Relaxed crystal structures

HfAu3 (I4/mmm), relaxed in r2SCAN:
{"group": "I4/mmm", "cell": {"a": 4.323, "c": 7.722}, "sites": [["Hf", "2a", 0, 0, 0], ["Au", "2b", 0, 0, 0.5], ["Au", "4d", 0, 0.5, 0.25]]}

NbAu3 (I4/mmm), relaxed in r2SCAN:
{"group": "I4/mmm", "cell": {"a": 4.34, "c": 7.387}, "sites": [["Nb", "2a", 0, 0, 0], ["Au", "2b", 0, 0, 0.5], ["Au", "4d", 0, 0.5, 0.25]]}

TmAu3 (I4/mmm), relaxed in r2SCAN:
{"group": "I4/mmm", "cell": {"a": 4.358, "c": 8.09}, "sites": [["Tm", "2a", 0, 0, 0], ["Au", "2b", 0, 0, 0.5], ["Au", "4d", 0, 0.5, 0.25]]}

Au3Zn (I4/mmm), relaxed in r2SCAN:
{"group": "I4/mmm", "cell": {"a": 4.04, "c": 8.174}, "sites": [["Zn", "2a", 0, 0, 0], ["Au", "2b", 0, 0, 0.5], ["Au", "4d", 0, 0.5, 0.25]]}

CuAu3 (I4/mmm), relaxed in r2SCAN:
{"group": "I4/mmm", "cell": {"a": 3.994, "c": 8.1}, "sites": [["Cu", "2a", 0, 0, 0], ["Au", "2b", 0, 0, 0.5], ["Au", "4d", 0, 0.5, 0.25]]}

MgAu3 (I4/mmm), relaxed in r2SCAN:
{"group": "I4/mmm", "cell": {"a": 4.09, "c": 8.275}, "sites": [["Mg", "2a", 0, 0, 0], ["Au", "2b", 0, 0, 0.5], ["Au", "4d", 0, 0.5, 0.25]]}

TmAu3 (I4/mmm), relaxed in LDA:
{"group": "I4/mmm", "cell": {"a": 4.251, "c": 8.009}, "sites": [["Tm", "2a", 0, 0, 0], ["Au", "2b", 0, 0, 0.5], ["Au", "4d", 0, 0.5, 0.25]]}
